Relaxed crystal structures

Zn3TiVN5 (P21), relaxed in r2SCAN:
{"group": "P2_1", "cell": {"a": 5.58, "b": 5.197, "c": 8.534, "beta": 109.42}, "sites": [["V", "2a", 0.4253, 0, 0.6981], ["Ti", "2a", 0.0277, -0.0071, 0.8965], ["Zn", "2a", 0.634, -0.0095, 0.0992], ["Zn", "2a", 0.2462, -0.0063, 0.3049], ["Zn", "2a", 0.8348, 0.0004, 0.4994], ["N", "2a", 0.4222, 0.3397, 0.6996], ["N", "2a", 0.0234, 0.3625, 0.908], ["N", "2a", 0.6467, 0.383, 0.1156], ["N", "2a", 0.2539, 0.387, 0.294], ["N", "2a", 0.8118, 0.3876, 0.4848]]}

LiZnTiVN4 (Pc), relaxed in r2SCAN:
{"group": "Pn", "cell": {"a": 5.088, "b": 5.52, "c": 6.573, "beta": 89.95}, "sites": [["Ti", "2a", 0, 0.8295, 0.126], ["V", "2a", 0.5042, 0.6741, 0.8745], ["Zn", "2a", 0.0011, 0.827, 0.6195], ["Li", "2a", 0.493, 0.6595, 0.374], ["N", "2a", 0.3763, 0.8204, 0.0992], ["N", "2a", 0.8568, 0.6952, 0.8834], ["N", "2a", 0.3992, 0.8368, 0.6512], ["N", "2a", 0.9121, 0.6434, 0.364]]}

Mg3TiVN5 (P21), relaxed in r2SCAN:
{"group": "P2_1", "cell": {"a": 5.719, "b": 5.096, "c": 8.835, "beta": 109.24}, "sites": [["V", "2a", 0.4225, 0, 0.7002], ["Ti", "2a", 0.0235, -0.0112, 0.8971], ["Mg", "2a", 0.6331, -0.0199, 0.0961], ["Mg", "2a", 0.2477, -0.0184, 0.3042], ["Mg", "2a", 0.8331, -0.0159, 0.5026], ["N", "2a", 0.4208, 0.3417, 0.7017], ["N", "2a", 0.0215, 0.3636, 0.9107], ["N", "2a", 0.6566, 0.3939, 0.1186], ["N", "2a", 0.2561, 0.3971, 0.2883], ["N", "2a", 0.8036, 0.3954, 0.4797]]}

Mg2HfTiN4 (R-3m), relaxed in r2SCAN:
{"group": "R-3m", "cell": {"a": 3.102, "c": 30.273}, "sites": [["Ti", "3a", 0, 0, 0], ["Hf", "3b", 0, 0, 0.5], ["Mg", "6c", 0, 0, 0.252], ["N", "6c", 0, 0, 0.1259], ["N", "6c", 0, 0, 0.3704]]}

LiZnTiVN4 (I-4), relaxed in r2SCAN:
{"group": "I-4", "cell": {"a": 4.607, "c": 8.672}, "sites": [["V", "2a", 0, 0, 0], ["Li", "2b", 0, 0, 0.5], ["Ti", "2c", 0, 0.5, 0.25], ["Zn", "2d", 0, 0.5, 0.75], ["N", "8g", 0.2127, 0.2343, 0.1228]]}

Zn2ZrTiN4 (P3m1), relaxed in PBEsol:
{"group": "P3m1", "cell": {"a": 3.165, "c": 10.401}, "sites": [["Ti", "1a", 0, 0, 0.992], ["Zr", "1a", 0, 0, 0.4939], ["N", "1b", "1/3", "2/3", 0.1133], ["Zn", "1c", "2/3", "1/3", 0.2104], ["N", "1c", "2/3", "1/3", 0.3953], ["N", "1b", "1/3", "2/3", 0.626], ["Zn", "1c", "2/3", "1/3", 0.7232], ["N", "1c", "2/3", "1/3", 0.9083]]}

Zn2HfTiN4 (P3m1), relaxed in r2SCAN:
{"group": "P3m1", "cell": {"a": 3.163, "c": 10.472}, "sites": [["Ti", "1a", 0, 0, 0.992], ["Hf", "1a", 0, 0, 0.4929], ["N", "1b", "1/3", "2/3", 0.1134], ["Zn", "1c", "2/3", "1/3", 0.2116], ["N", "1c", "2/3", "1/3", 0.3963], ["N", "1b", "1/3", "2/3", 0.6236], ["Zn", "1c", "2/3", "1/3", 0.7231], ["N", "1c", "2/3", "1/3", 0.9077]]}

Zn2HfTiN4 (Cc), relaxed in r2SCAN:
{"group": "Cc", "cell": {"a": 21.665, "b": 3.189, "c": 5.473, "beta": 104.96}, "sites": [["Zn", "4a", 0, 0.2301, 0], ["Zn", "4a", 0.2447, 0.2492, 0.2425], ["Hf", "4a", 0.3596, 0.249, 0.0242], ["Ti", "4a", 0.1097, 0.2962, 0.7472], ["N", "4a", 0.0486, 0.279, 0.3866], ["N", "4a", 0.1525, 0.245, 0.1438], ["N", "4a", 0.2945, 0.2502, 0.6265], ["N", "4a", 0.4078, 0.2516, 0.4089]]}

Zn2HfTiN4 (Cc), relaxed in PBEsol:
{"group": "Cc", "cell": {"a": 21.541, "b": 3.171, "c": 5.45, "beta": 104.97}, "sites": [["Zn", "4a", 0, 0.2292, 0], ["Zn", "4a", 0.2443, 0.2494, 0.2418], ["Hf", "4a", 0.359, 0.2491, 0.0237], ["Ti", "4a", 0.1092, 0.2951, 0.7531], ["N", "4a", 0.0485, 0.2773, 0.3856], ["N", "4a", 0.1521, 0.2454, 0.1444], ["N", "4a", 0.2938, 0.2502, 0.6256], ["N", "4a", 0.4077, 0.2513, 0.4087]]}

Zn3HfTi2N6 (P3m1), relaxed in PBEsol:
{"group": "P3m1", "cell": {"a": 3.118, "c": 15.583}, "sites": [["Hf", "1a", 0, 0, 0], ["Ti", "1a", 0, 0, 0.3351], ["Ti", "1a", 0, 0, 0.6634], ["Zn", "1c", "2/3", "1/3", 0.1545], ["Zn", "1c", "2/3", "1/3", 0.4825], ["Zn", "1c", "2/3", "1/3", 0.8105], ["N", "1b", "1/3", "2/3", 0.0878], ["N", "1b", "1/3", "2/3", 0.4162], ["N", "1b", "1/3", "2/3", 0.7444], ["N", "1c", "2/3", "1/3", 0.2777], ["N", "1c", "2/3", "1/3", 0.6059], ["N", "1c", "2/3", "1/3", 0.9338]]}

Mg2HfTiN4 (R-3m), relaxed in PBEsol:
{"group": "R-3m", "cell": {"a": 3.092, "c": 30.181}, "sites": [["Ti", "3a", 0, 0, 0], ["Hf", "3b", 0, 0, 0.5], ["Mg", "6c", 0, 0, 0.252], ["N", "6c", 0, 0, 0.1258], ["N", "6c", 0, 0, 0.3702]]}

ZnTiN2 (P3m1), relaxed in PBEsol:
{"group": "P3m1", "cell": {"a": 3.05, "c": 5.175}, "sites": [["Ti", "1a", 0, 0, 0], ["N", "1b", "1/3", "2/3", 0.2454], ["Zn", "1c", "2/3", "1/3", 0.4504], ["N", "1c", "2/3", "1/3", 0.8212]]}

Zn2ZrTiN4 (Pc), relaxed in r2SCAN:
{"group": "Pc", "cell": {"a": 5.241, "b": 6.396, "c": 5.481, "beta": 90.23}, "sites": [["Ti", "2a", 0, 0.8802, 0.005], ["Zr", "2a", 0.0176, 0.3698, -0.0068], ["N", "2a", 0.2599, 0.8781, 0.3149], ["N", "2a", 0.2703, 0.3746, 0.3181], ["Zn", "2a", 0.4589, 0.8794, 0.6595], ["Zn", "2a", 0.4599, 0.3687, 0.6468], ["N", "2a", 0.8302, 0.8886, 0.6659], ["N", "2a", 0.8278, 0.3608, 0.6437]]}

LiZnTiVN4 (Pc), relaxed in r2SCAN:
{"group": "Pn", "cell": {"a": 5.088, "b": 5.571, "c": 6.492, "beta": 89.86}, "sites": [["Ti", "2a", 0, 0.8298, 0.126], ["V", "2a", 0.5041, 0.6693, 0.8749], ["Li", "2a", 0.9945, 0.8297, 0.6244], ["Zn", "2a", 0.5003, 0.6633, 0.3786], ["N", "2a", 0.3769, 0.8071, 0.1064], ["N", "2a", 0.8564, 0.6768, 0.8901], ["N", "2a", 0.4106, 0.8351, 0.6452], ["N", "2a", 0.9001, 0.64, 0.3586]]}

LiZnTiVN4 (Pc), relaxed in r2SCAN:
{"group": "Pc", "cell": {"a": 5.218, "b": 6.073, "c": 5.191, "beta": 90.19}, "sites": [["Ti", "2a", 0.005, 0.8959, 0], ["V", "2a", 0.975, 0.4088, 0.0531], ["N", "2a", 0.2305, 0.8927, 0.3225], ["N", "2a", 0.2069, 0.3877, 0.33], ["Zn", "2a", 0.4384, 0.8599, 0.653], ["Li", "2a", 0.4217, 0.3689, 0.666], ["N", "2a", 0.804, 0.8633, 0.6642], ["N", "2a", 0.8004, 0.3836, 0.6789]]}
